Relaxed surfaces of MnGa2O4 (R-3)

Miller indices refer to the conventional cell with roughly a = 14.3 Å, c = 9.5 Å. A slab's termination, or an adsorbate's site, needn't be the most stable one. Unless it was free, the lattice is the bulk crystal's, which may come from another functional.

A (11-20) slab (24 Ga, 12 Mn and 48 O atoms, net moment 60 μB), relaxed in r2SCAN+U:
84
Lattice="8.9121 0 0 3.4983 9.0163 0 0 0 27.3899" pbc="T T F"
O 5.171 7.636 7.544
O 3.637 4.511 7.566
O 2.552 1.608 7.71
O 6.19 1.439 8.028
O 6.634 4.561 7.994
Mn 3.577 6.5 7.954
O 8.062 7.145 7.986
Ga 2.38 3.341 8.16
Ga 6.444 6.476 8.334
Mn 7.85 2.881 8.424
O 9.684 4.187 8.352
Ga 1.566 0.231 8.457
O 10.751 7.21 8.554
O 8.79 0.849 8.731
Mn 4.372 0.904 8.745
Ga 9.305 6.009 8.687
Ga 7.128 0.039 8.765
Ga 5.043 4.153 8.78
O 5.079 5.877 9.603
O 3.944 2.947 9.694
O 6.307 8.898 9.845
O 6.219 0.215 10.41
O 8.62 5.954 10.411
O 7.461 3.11 10.507
Ga 6.72 1.684 11.406
Ga 7.974 4.609 11.453
Mn 9.022 7.635 11.467
Ga 3.688 2.919 11.571
Mn 4.868 6.025 11.645
Ga 6.001 9.009 11.667
O 2.309 1.795 12.032
O 3.394 4.649 12.091
O 4.572 7.975 12.239
O 5.239 2.292 12.304
O 6.56 5.225 12.471
O 7.955 1.089 12.641
O 9.361 4.287 12.636
O 10.667 7.073 12.568
O 7.471 8.345 12.557
Ga 10.85 5.295 13.018
Mn 9.539 2.318 13.081
Ga 11.872 8.365 13.085
Mn 5.578 2.19 14.308
Ga 6.743 5.159 14.305
Ga 7.765 8.23 14.372
O 7.162 3.419 14.749
O 5.757 0.221 14.753
O 2.233 5.179 14.832
O 7.949 6.451 14.821
O 12.055 8.3 14.918
O 0.966 2.216 15.086
O 5.132 5.55 15.151
O 6.309 8.875 15.299
O 3.896 2.713 15.357
Ga 3.702 4.515 15.723
Mn 4.835 7.499 15.745
Ga 2.518 1.589 15.819
Mn 9.594 5.89 15.923
Ga 10.642 8.916 15.937
Ga 8.397 2.824 15.984
O 7.657 1.398 16.883
O 8.899 4.293 16.979
O 9.995 7.57 16.979
O 3.396 4.627 17.545
O 2.261 1.561 17.696
O 4.625 7.648 17.787
Ga 1.163 0.355 18.609
Mn 1.833 3.604 18.645
Ga 7.989 4.469 18.625
O 6.327 3.659 18.659
Ga 9.311 7.516 18.703
O 7.865 6.315 18.836
Ga 4.639 4.277 18.933
O 5.433 0.321 19.038
Mn 7.267 1.627 18.966
Ga 3.26 7.048 19.055
Ga 3.825 1.167 19.23
O 8.927 3.069 19.362
O 10.554 6.379 19.404
Mn 6.127 7.025 19.436
O 11.982 8.964 19.396
O 3.653 2.9 19.68
O 4.532 5.888 19.846
O 6.067 9.014 19.824

A (10-11) slab (24 Ga, 12 Mn and 48 O atoms, net moment 60 μB), relaxed in r2SCAN+U:
84
Lattice="8.9121 0 0 -2.7069 8.4911 0 0 0 29.0042" pbc="T T F"
O 1.423 0.813 7.051
O 4.479 1.813 7.269
O 7.499 2.217 7.31
Mn -0.604 7.292 7.483
O 1 6.163 7.578
Ga -0.06 1.35 7.955
Ga 2.847 1.704 7.977
Ga 5.942 2.23 8.254
Mn 2.136 7.687 8.669
O 2.333 3.275 8.841
Ga 1.258 4.835 8.829
O 2.995 0.127 9.054
O -1.725 6.629 9.154
O 6.062 0.698 9.378
O 5.739 3.746 9.363
O 0.257 0.955 9.701
O -0.22 4.15 9.72
O 2.351 5.987 9.83
Ga 7.028 4.946 9.937
Ga -1.2 8.14 10.091
Mn 3.866 3.637 10.303
Mn 0.037 2.541 10.977
Ga 5.86 1.005 11.178
O 4.236 1.875 11.368
Ga 2.565 6.19 11.622
O 6.833 5.314 11.759
O -0.656 8.174 11.821
O 3.882 4.937 11.91
O 7.244 1.954 11.977
O 3.027 7.894 12.107
O 1.611 2.581 12.314
Ga 2.881 1.227 12.421
O 1.139 5.523 12.55
Mn -0.677 6.368 12.831
Ga 5.393 5.086 12.9
Ga 1.333 3.959 13.495
Ga 7.152 2.605 13.703
O 5.598 3.562 13.897
Mn 3.733 7.871 14.024
O 5.324 6.541 14.065
O 3.436 1.016 14.162
O -0.378 3.726 14.187
O 7.059 1.15 14.842
O -0.746 6.931 14.817
O 2.464 4.116 14.939
Mn 4.055 2.786 14.98
O 2.19 7.095 15.107
Ga 0.636 8.052 15.301
Ga 6.455 6.698 15.509
Ga 2.395 5.571 16.104
Mn -0.447 4.289 16.173
O 6.649 5.134 16.454
Ga 7.614 0.939 16.583
O 6.177 8.076 16.69
O 4.761 2.763 16.897
O 3.251 0.212 17.027
O 3.906 5.72 17.094
O -0.469 2.483 17.184
O 0.955 5.343 17.245
Ga 5.223 4.467 17.382
O 6.259 0.291 17.636
Ga 4.635 1.161 17.826
Mn -1.162 8.116 18.027
Mn 3.922 7.02 18.701
Ga 0.076 2.517 18.913
Ga 0.76 5.711 19.067
O 5.437 4.67 19.174
O 1.326 1.211 19.304
O -0.904 6.507 19.284
O 4.433 1.468 19.626
O 2.049 6.911 19.641
O 0.601 4.028 19.85
O 7.5 2.039 19.951
Ga 6.53 5.822 20.175
O 5.455 7.382 20.163
Mn 5.652 2.97 20.336
Ga 1.846 8.427 20.75
Ga 7.648 0.462 21.027
Ga 1.643 0.816 21.05
O 6.788 4.494 21.426
Mn -0.52 3.365 21.521
O 6.016 0.353 21.735
O 0.289 8.44 21.695
O 0.16 1.353 21.953

A (14-50) slab (48 Ga, 24 Mn and 96 O atoms, net moment 119.6 μB), relaxed in r2SCAN+U with the first 76 atoms held:
168
Lattice="9.6712 0 0 3.2237 21.9826 0 0 0 24.3626" pbc="T T F"
O 2.426 1.689 10.017
O 10.461 9.416 10.017
O 10.319 16.719 10.007
O 4.171 16.694 10.129
O 7.245 16.635 10.316
Ga 8.871 20.245 10.438
Ga 4.024 11.239 10.485
Mn 5.613 20.332 10.495
Ga 12.089 20.285 10.544
O 10.469 21.169 10.522
Mn 7.282 11.233 10.588
Ga 10.477 11.168 10.572
Mn 7.282 1.247 10.728
O 7.395 21.301 10.667
O 3.871 21.395 10.75
Ga 4.024 1.155 10.775
Ga 0.806 1.266 10.793
Ga 5.641 5.015 10.85
Mn 8.837 5.033 10.915
Ga 2.423 5.126 10.868
O 5.8 6.869 10.893
O 2.276 6.962 10.976
O 8.873 7.094 11.121
Mn 4.058 7.932 11.148
Ga 7.254 7.978 11.099
Mn 12.06 17.03 11.055
Ga 8.865 17.095 11.071
Ga 10.472 8.018 11.205
Ga 5.647 17.024 11.158
O 2.426 11.629 11.327
O 5.5 11.569 11.514
O 4.022 4.592 11.626
O 9.023 11.545 11.636
O 8.882 18.847 11.626
O 7.095 4.282 11.708
O 0.947 4.4 11.668
O 5.658 18.751 11.775
O 12.105 18.928 11.783
O 4.013 1.484 12.579
O 0.79 1.661 12.588
O 7.237 1.565 12.736
O 7.095 8.868 12.726
O 2.426 15.821 12.736
O 5.5 16.013 12.695
O 9.023 16.131 12.655
O 10.619 8.843 12.849
O 4.022 8.784 13.036
Ga 0.8 3.389 13.205
Ga 5.647 12.394 13.158
Mn 2.389 12.481 13.215
O 7.245 13.318 13.242
Ga 7.254 3.317 13.292
Mn 4.058 3.382 13.308
Ga 8.865 12.434 13.263
O 4.171 13.45 13.387
Mn 7.282 15.379 13.448
O 10.319 13.544 13.469
Ga 4.024 15.286 13.494
Ga 10.477 15.398 13.513
Ga 5.641 19.146 13.57
Mn 8.837 19.165 13.634
Ga 12.095 19.258 13.588
O 5.8 21 13.613
O 11.948 21.094 13.695
Ga 4.03 0.127 13.819
Ga 5.641 9.244 13.79
Mn 8.837 9.179 13.774
O 8.873 21.226 13.84
Mn 0.835 0.081 13.867
Ga 7.248 0.167 13.924
Ga 2.423 9.173 13.877
O 8.873 3.778 14.047
O 2.276 3.718 14.233
O 5.658 10.996 14.346
O 4.022 18.723 14.346
O 5.8 3.694 14.356
Mn 8.018 15.712 6.937
O 6.86 17.158 7.157
O 5.655 9.835 7.311
O 9.835 16.667 7.294
O 4.13 2.748 7.538
O 0.713 2.802 7.519
O 2.58 10.418 7.47
O 8.676 10.512 7.463
O 3.36 17.073 7.484
O 9.129 14.098 7.576
O 7.47 7.499 7.737
O 7.246 2.569 7.774
O 10.493 7.384 7.852
O 3.87 7.514 7.939
Mn 10.483 9.56 7.933
O 5.409 14.753 7.891
Ga 7.251 9.405 7.99
Ga 4.043 9.451 8.009
Ga 8.831 12.325 8.027
Mn 2.446 12.429 7.985
Ga 8.922 6.511 8.142
Mn 2.424 2.865 8.209
Mn 5.679 6.564 8.21
Mn 10.47 18.278 8.288
Ga 5.635 2.943 8.442
Ga 8.86 2.98 8.378
Ga 2.385 6.592 8.372
O 2.374 14.502 8.43
Ga 10.422 15.344 8.36
Ga 3.884 15.603 8.374
Ga 5.692 13.172 8.56
Ga 7.189 18.072 8.616
Ga 4.008 18.319 8.573
O 8.808 4.923 8.883
O 5.615 19.03 8.928
O 8.669 19.128 8.917
O 5.666 4.788 9.042
O 2.415 4.931 9.028
O 10.37 12.096 9.001
O 4.206 12.311 9.01
O 7.238 12.43 8.959
O 12.17 19.263 8.99
O 7.281 9.343 9.859
O 4.058 9.522 9.887
O 5.489 2.008 10.092
O 9.02 2.137 10.084
O 7.098 18.275 14.279
O 10.629 18.404 14.271
O 2.39 10.89 14.476
O 8.838 11.069 14.503
O 4.033 15.481 15.334
O 10.453 15.624 15.321
O 3.949 1.149 15.373
O 7.449 1.284 15.446
O 0.832 1.383 15.435
O 8.881 7.982 15.403
O 2.241 8.101 15.353
O 5.749 8.316 15.362
O 7.311 15.49 15.48
Ga 8.929 2.341 15.747
Ga 2.44 2.094 15.789
Ga 10.427 7.24 15.803
O 4.073 5.91 15.933
Ga 10.483 17.47 15.921
Ga 2.563 4.81 15.989
Ga 5.696 5.068 16.002
Ga 4.063 13.82 15.99
Ga 7.259 17.432 15.985
Mn 5.649 2.134 16.074
Mn 10.44 13.848 16.153
Ga 7.197 13.902 16.22
Mn 4.023 17.548 16.153
Ga 7.287 8.088 16.335
Mn 4.001 7.983 16.378
Mn 5.635 10.852 16.43
Ga 2.404 10.961 16.354
Ga 8.868 11.007 16.372
O 2.578 12.898 16.424
O 1.039 5.659 16.472
O 5.626 13.029 16.511
O 8.648 12.913 16.626
O 8.872 17.844 16.588
O 6.989 6.314 16.787
O 5.734 17.61 16.844
O 11.989 17.665 16.825
O 3.087 3.339 16.879
O 7.443 9.9 16.9
O 3.867 9.995 16.892
O 6.284 3.746 17.068
O 10.464 10.577 17.051
O 9.259 3.254 17.205
Mn 8.101 4.7 17.426

A (02-21) slab (24 Ga, 12 Mn and 48 O atoms, net moment 60 μB), relaxed in r2SCAN+U with the first 30 atoms held:
84
Lattice="10.5168 0 0 -0.6707 10.4954 0 0 0 24.5509" pbc="T T F"
Ga 0.105 1.635 10.51
Mn 1.942 6.441 10.6
O 2.748 10.447 10.943
O 3.514 3.298 11.091
Mn 4.62 1.569 11.218
O 6.674 6.772 11.203
Ga 5.013 7.565 11.24
O 7.04 10.11 11.388
O 0.417 0.077 11.454
O 3.738 6.254 11.585
Mn 8.8 9.117 11.63
O 0.206 3.078 11.657
Ga 9.797 4.656 11.654
O 0.404 6.088 11.883
Ga 1.405 10.202 12.173
Ga 3.854 4.598 12.378
O 4.854 8.711 12.668
O 5.723 1.226 12.894
Mn 6.975 5.683 12.92
Ga 5.978 10.143 12.897
O 1.521 8.545 12.966
O 5.512 4.227 13.097
O 8.735 4.689 13.163
Mn 1.309 2.735 13.333
Ga 0.245 7.234 13.311
O 9.101 8.027 13.348
O 2.415 1.006 13.46
O 2.51 4.352 13.608
Ga 5.824 2.668 14.041
Mn 3.316 8.358 13.951
O 6.397 2.04 6.932
Mn 7.972 2.945 7.349
O 9.714 3.524 7.626
O -0.186 6.558 7.708
Mn 2.118 0.858 7.809
O -0.082 9.778 7.816
Ga 5.032 1.61 7.974
O 3.515 2.644 8.033
O 3.303 10.459 7.962
Mn 5.898 8.131 8.079
O 6.942 6.561 8.224
O 6.99 9.822 8.307
Ga -0.166 4.932 8.487
Ga 0.202 8.052 8.544
Ga 8.793 9.91 8.572
O 1.433 1.881 9.358
O 1.509 4.829 9.364
O 9.155 1.052 9.501
Ga 2.578 3.34 9.464
O 1.751 8.154 9.491
Ga 3.106 9.413 9.469
O 5.887 1.44 9.674
Ga 7.895 6.616 9.71
O 9.063 8.284 9.687
O 4.645 8.423 9.656
Ga 7.365 0.455 9.788
O 9.039 5.171 10.033
O 6.736 9.628 14.518
Ga 9.081 3.849 14.763
Ga 7.88 8.183 14.84
O 0.042 2.864 14.877
O 0.613 6.376 14.895
O 6.713 6.516 14.864
O 7.291 3.252 15.05
Ga 3.351 0.964 15.087
Ga 2.153 5.386 15.082
O 3.507 6.645 15.059
O 4.496 2.423 15.193
O 3.749 9.971 15.187
Ga 6.982 4.889 15.979
Ga 5.056 6.747 16.007
Ga 5.425 9.867 16.064
O 8.785 4.977 16.244
O 8.833 8.239 16.327
O 2.414 1.66 16.518
Mn 9.877 6.669 16.472
Ga 0.897 2.694 16.577
O 1.955 4.34 16.589
Mn 3.811 3.446 16.742
O 5.34 5.021 16.735
O 5.444 8.241 16.843
O 6.732 0.779 16.924
Mn 8.474 1.359 17.202
O 10.049 2.264 17.619

A (11-20) slab with CO added as an adsorbate (1 C, 24 Ga, 12 Mn and 49 O atoms, net moment 60 μB), relaxed in r2SCAN with the first 42 atoms held:
86
Lattice="8.8965 0 0 3.4912 8.9994 0 0 0 27.362" pbc="T T F"
O 3.614 4.509 6.305
O 5.138 7.611 6.279
O 2.536 1.605 6.429
O 6.612 4.532 6.734
Mn 3.555 6.485 6.681
O 8.033 7.12 6.723
O 6.129 1.431 6.801
Ga 2.357 3.334 6.898
O 9.644 4.17 7.096
Ga 6.416 6.452 7.066
Ga 1.54 0.234 7.175
Mn 7.819 2.873 7.173
O 10.726 7.19 7.275
O 8.748 0.865 7.43
Ga 9.28 5.993 7.428
Ga 7.095 0.032 7.51
Mn 4.328 0.903 7.464
Ga 5.016 4.137 7.519
O 5.065 5.859 8.346
O 3.905 2.94 8.429
O 6.281 8.903 8.564
O 6.262 0.183 9.186
O 7.449 3.103 9.245
O 8.617 5.947 9.161
Ga 6.722 1.677 10.156
Ga 7.961 4.6 10.197
Mn 9.01 7.614 10.215
Ga 3.676 2.913 10.31
Mn 4.856 6.009 10.377
Ga 5.986 8.989 10.39
O 2.299 1.789 10.777
O 3.394 4.643 10.837
O 5.229 2.282 11.038
O 4.56 7.947 10.957
O 6.538 5.217 11.204
O 10.641 7.061 11.321
O 7.46 8.33 11.278
O 7.961 1.096 11.395
O 9.345 4.27 11.382
Mn 9.532 2.314 11.829
Ga 10.832 5.283 11.767
Ga 11.859 8.348 11.823
Mn 5.556 2.186 13.035
Ga 6.723 5.148 13.04
Ga 7.752 8.216 13.096
O 5.745 0.232 13.491
O 7.127 3.402 13.481
O 7.94 6.437 13.543
O 2.225 5.167 13.58
O 12.044 8.289 13.658
O 0.955 2.209 13.823
O 5.122 5.551 13.898
O 6.292 8.856 14.023
O 3.892 2.71 14.089
Ga 2.512 1.587 14.549
Ga 3.698 4.511 14.468
Mn 4.829 7.489 14.475
Mn 9.571 5.878 14.642
Ga 8.366 2.813 14.719
Ga 10.625 8.903 14.675
O 7.649 1.391 15.648
O 8.856 4.302 15.683
O 9.986 7.538 15.697
O 3.392 4.617 16.291
O 2.274 1.559 16.429
O 4.605 7.639 16.503
Ga 1.15 0.361 17.331
Ga 7.988 4.474 17.341
Mn 1.858 3.63 17.403
O 6.333 3.657 17.371
Ga 9.286 7.497 17.415
O 7.835 6.314 17.562
O 5.402 0.312 17.723
Mn 7.224 1.617 17.734
Ga 4.651 4.271 17.666
Ga 3.253 7.032 17.781
Ga 3.802 1.167 17.927
O 8.968 3.113 18.099
O 10.53 6.369 18.135
O 11.956 8.946 18.131
Mn 6.114 7.026 18.159
O 3.661 2.897 18.414
O 4.539 5.887 18.575
O 6.041 8.998 18.553
C 7.227 1.941 20.044
O 7.663 2.047 21.075

A (11-20) slab (24 Ga, 12 Mn and 48 O atoms, net moment 60 μB), relaxed in r2SCAN with the first 42 atoms held:
84
Lattice="8.8965 0 0 3.4912 8.9994 0 0 0 27.362" pbc="T T F"
O 3.614 4.509 6.305
O 5.138 7.611 6.279
O 2.536 1.605 6.429
O 6.612 4.532 6.734
Mn 3.555 6.485 6.681
O 8.033 7.12 6.723
O 6.129 1.431 6.801
Ga 2.357 3.334 6.898
O 9.644 4.17 7.096
Ga 6.416 6.452 7.066
Ga 1.54 0.234 7.175
Mn 7.819 2.873 7.173
O 10.726 7.19 7.275
O 8.748 0.865 7.43
Ga 9.28 5.993 7.428
Ga 7.095 0.032 7.51
Mn 4.328 0.903 7.464
Ga 5.016 4.137 7.519
O 5.065 5.859 8.346
O 3.905 2.94 8.429
O 6.281 8.903 8.564
O 6.262 0.183 9.186
O 7.449 3.103 9.245
O 8.617 5.947 9.161
Ga 6.722 1.677 10.156
Ga 7.961 4.6 10.197
Mn 9.01 7.614 10.215
Ga 3.676 2.913 10.31
Mn 4.856 6.009 10.377
Ga 5.986 8.989 10.39
O 2.299 1.789 10.777
O 3.394 4.643 10.837
O 5.229 2.282 11.038
O 4.56 7.947 10.957
O 6.538 5.217 11.204
O 10.641 7.061 11.321
O 7.46 8.33 11.278
O 7.961 1.096 11.395
O 9.345 4.27 11.382
Mn 9.532 2.314 11.829
Ga 10.832 5.283 11.767
Ga 11.859 8.348 11.823
Mn 5.558 2.185 13.033
Ga 6.722 5.151 13.04
Ga 7.749 8.216 13.095
O 5.744 0.229 13.481
O 7.129 3.404 13.467
O 7.94 6.438 13.541
O 2.225 5.168 13.584
O 12.043 8.281 13.658
O 0.964 2.217 13.823
O 5.125 5.552 13.906
O 6.291 8.856 14.025
O 3.896 2.71 14.085
Ga 3.699 4.51 14.472
Mn 4.829 7.49 14.486
Ga 2.518 1.587 14.551
Mn 9.571 5.884 14.646
Ga 8.369 2.822 14.706
Ga 10.621 8.898 14.666
O 7.643 1.395 15.618
O 8.83 4.315 15.676
O 9.966 7.55 15.702
O 3.405 4.597 16.299
O 2.288 1.56 16.432
O 4.619 7.641 16.517
Ga 1.176 0.365 17.344
Mn 1.868 3.595 17.398
O 6.344 3.633 17.431
Ga 7.997 4.467 17.354
Ga 9.302 7.504 17.434
O 7.856 6.308 17.588
Mn 7.272 1.626 17.689
Ga 4.656 4.265 17.687
O 5.447 0.328 17.767
Ga 3.27 7.047 17.798
Ga 3.837 1.165 17.964
O 8.964 3.068 18.063
O 10.55 6.379 18.142
O 11.968 8.968 18.129
Mn 6.131 7.017 18.178
O 3.66 2.895 18.432
O 4.55 5.887 18.583
O 6.07 8.991 18.558

A (11-20) slab (24 Ga, 12 Mn and 48 O atoms, net moment 60 μB), relaxed in HSE06+D4 with the first 42 atoms held:
84
Lattice="8.8965 0 0 3.4912 8.9994 0 0 0 27.362" pbc="T T F"
O 3.614 4.509 6.305
O 5.138 7.611 6.279
O 2.536 1.605 6.429
O 6.612 4.532 6.734
Mn 3.555 6.485 6.681
O 8.033 7.12 6.723
O 6.129 1.431 6.801
Ga 2.357 3.334 6.898
O 9.644 4.17 7.096
Ga 6.416 6.452 7.066
Ga 1.54 0.234 7.175
Mn 7.819 2.873 7.173
O 10.726 7.19 7.275
O 8.748 0.865 7.43
Ga 9.28 5.993 7.428
Ga 7.095 0.032 7.51
Mn 4.328 0.903 7.464
Ga 5.016 4.137 7.519
O 5.065 5.859 8.346
O 3.905 2.94 8.429
O 6.281 8.903 8.564
O 6.262 0.183 9.186
O 7.449 3.103 9.245
O 8.617 5.947 9.161
Ga 6.722 1.677 10.156
Ga 7.961 4.6 10.197
Mn 9.01 7.614 10.215
Ga 3.676 2.913 10.31
Mn 4.856 6.009 10.377
Ga 5.986 8.989 10.39
O 2.299 1.789 10.777
O 3.394 4.643 10.837
O 5.229 2.282 11.038
O 4.56 7.947 10.957
O 6.538 5.217 11.204
O 10.641 7.061 11.321
O 7.46 8.33 11.278
O 7.961 1.096 11.395
O 9.345 4.27 11.382
Mn 9.532 2.314 11.829
Ga 10.832 5.283 11.767
Ga 11.859 8.348 11.823
Mn 5.566 2.185 13.032
Ga 6.722 5.151 13.031
Ga 7.755 8.214 13.087
O 5.746 0.225 13.468
O 7.135 3.413 13.464
O 7.931 6.439 13.533
O 2.226 5.168 13.569
O 12.045 8.28 13.645
O 0.968 2.207 13.811
O 5.12 5.543 13.883
O 6.299 8.856 14.007
O 3.892 2.711 14.069
Ga 3.695 4.507 14.444
Mn 4.835 7.486 14.449
Ga 2.522 1.583 14.522
Mn 9.567 5.878 14.624
Ga 10.624 8.897 14.641
Ga 8.378 2.819 14.683
O 7.642 1.397 15.575
O 8.876 4.29 15.662
O 9.98 7.546 15.665
O 3.366 4.609 16.254
O 2.265 1.544 16.391
O 4.597 7.631 16.47
Ga 1.158 0.345 17.293
Mn 1.818 3.598 17.342
O 6.302 3.662 17.325
Ga 7.961 4.469 17.293
Ga 9.275 7.507 17.373
O 7.831 6.311 17.495
Mn 7.248 1.629 17.634
Ga 4.616 4.265 17.625
O 5.407 0.327 17.684
Ga 3.238 7.04 17.739
Ga 3.802 1.162 17.889
O 8.903 3.078 18.032
O 10.517 6.392 18.097
Mn 6.106 7.006 18.107
O 11.952 8.958 18.066
O 3.636 2.887 18.363
O 4.517 5.884 18.52
O 6.053 8.98 18.496

A (11-20) slab with CO added as an adsorbate (1 C, 24 Ga, 12 Mn and 49 O atoms, net moment 60 μB), relaxed in HSE06+D4 with the first 42 atoms held:
86
Lattice="8.8965 0 0 3.4912 8.9994 0 0 0 27.362" pbc="T T F"
O 3.614 4.509 6.305
O 5.138 7.611 6.279
O 2.536 1.605 6.429
O 6.612 4.532 6.734
Mn 3.555 6.485 6.681
O 8.033 7.12 6.723
O 6.129 1.431 6.801
Ga 2.357 3.334 6.898
O 9.644 4.17 7.096
Ga 6.416 6.452 7.066
Ga 1.54 0.234 7.175
Mn 7.819 2.873 7.173
O 10.726 7.19 7.275
O 8.748 0.865 7.43
Ga 9.28 5.993 7.428
Ga 7.095 0.032 7.51
Mn 4.328 0.903 7.464
Ga 5.016 4.137 7.519
O 5.065 5.859 8.346
O 3.905 2.94 8.429
O 6.281 8.903 8.564
O 6.262 0.183 9.186
O 7.449 3.103 9.245
O 8.617 5.947 9.161
Ga 6.722 1.677 10.156
Ga 7.961 4.6 10.197
Mn 9.01 7.614 10.215
Ga 3.676 2.913 10.31
Mn 4.856 6.009 10.377
Ga 5.986 8.989 10.39
O 2.299 1.789 10.777
O 3.394 4.643 10.837
O 5.229 2.282 11.038
O 4.56 7.947 10.957
O 6.538 5.217 11.204
O 10.641 7.061 11.321
O 7.46 8.33 11.278
O 7.961 1.096 11.395
O 9.345 4.27 11.382
Mn 9.532 2.314 11.829
Ga 10.832 5.283 11.767
Ga 11.859 8.348 11.823
Mn 5.562 2.182 13.033
Ga 6.724 5.146 13.032
Ga 7.755 8.213 13.088
O 5.746 0.225 13.474
O 7.132 3.406 13.467
O 7.93 6.437 13.534
O 2.228 5.166 13.566
O 12.047 8.285 13.644
O 0.963 2.202 13.812
O 5.121 5.542 13.877
O 6.301 8.856 14.009
O 3.89 2.709 14.074
Ga 3.697 4.507 14.44
Mn 4.836 7.485 14.443
Ga 2.517 1.583 14.523
Mn 9.567 5.871 14.618
Ga 10.627 8.897 14.646
Ga 8.373 2.81 14.69
O 7.644 1.39 15.595
O 8.876 4.285 15.657
O 9.992 7.535 15.659
O 3.37 4.624 16.249
O 2.258 1.545 16.394
O 4.589 7.636 16.462
Ga 1.129 0.352 17.288
O 6.304 3.671 17.287
Ga 7.962 4.472 17.286
Mn 1.828 3.64 17.364
Ga 9.264 7.496 17.357
O 7.817 6.312 17.48
O 5.362 0.306 17.648
Ga 4.626 4.269 17.61
Mn 7.187 1.614 17.662
Ga 3.23 7.028 17.728
Ga 3.768 1.164 17.861
O 8.929 3.127 18.067
O 10.506 6.371 18.079
Mn 6.094 7.024 18.078
O 11.933 8.937 18.067
O 3.649 2.891 18.355
O 4.518 5.885 18.513
O 6.02 8.993 18.501
C 7.166 2.017 20.027
O 7.463 2.257 21.078
